Relaxed surfaces of La3B6NC2 (C2/m)

Miller indices refer to the conventional cell with roughly a = 11.6 Å, b = 6.7 Å, c = 5.5 Å, beta = 134.4°. A slab's termination, or an adsorbate's site, needn't be the most stable one. Unless it was free, the lattice is the bulk crystal's, which may come from another functional.

A (001) slab (12 B, 4 C, 6 La and 2 N atoms), relaxed in r2SCAN with the first 3 atoms held:
24
Lattice="6.6341 0 0 -3.3171 5.8011 0 0 0 23.3313" pbc="T T F"
La 3.317 5.796 11.533
La 3.317 1.937 11.799
La 0 3.88 12.065
La 3.317 5.77 8.08
La 3.317 1.956 8.154
B -1.828 3.861 9.648
B 1.828 3.861 9.648
B -0.917 5.428 9.635
B 0.917 5.428 9.635
C 1.652 0.955 9.685
C 4.982 0.955 9.685
B -0.92 2.294 9.653
B 0.92 2.294 9.653
N 3.317 3.871 9.696
B 1.864 0.034 13.624
B 4.77 0.034 13.624
B 0.948 1.584 13.638
B 5.686 1.584 13.638
B 2.413 4.193 13.642
B 4.221 4.193 13.642
N 3.317 0.117 13.676
C 1.718 2.867 13.715
C 4.916 2.867 13.715
La 3.317 1.932 15.249

A (001) slab with O added as an adsorbate (12 B, 4 C, 6 La, 2 N and 1 O atoms), relaxed in r2SCAN with the first 13 atoms held:
25
Lattice="6.6341 0 0 -3.3171 5.8011 0 0 0 23.3313" pbc="T T F"
La 3.317 1.932 6.832
N 3.317 0.117 8.405
B 0.948 1.584 8.443
B 5.686 1.584 8.443
C 1.718 2.867 8.366
C 4.916 2.867 8.366
B 2.413 4.193 8.439
B 4.221 4.193 8.439
B 1.864 0.034 8.457
B 4.77 0.034 8.457
La 0 3.88 10.016
La 3.317 1.937 10.283
La 3.317 5.796 10.549
C 4.958 0.981 12.274
B -0.937 2.299 12.297
B 0.91 5.461 12.308
C 1.65 0.977 12.408
B 0.918 2.291 12.369
B -1.86 3.875 12.354
B 1.843 3.871 12.365
N 3.308 3.873 12.392
B -0.937 5.464 12.371
La 6.444 0.072 14.118
La 3.455 1.896 14.052
O 4.951 0.985 15.363
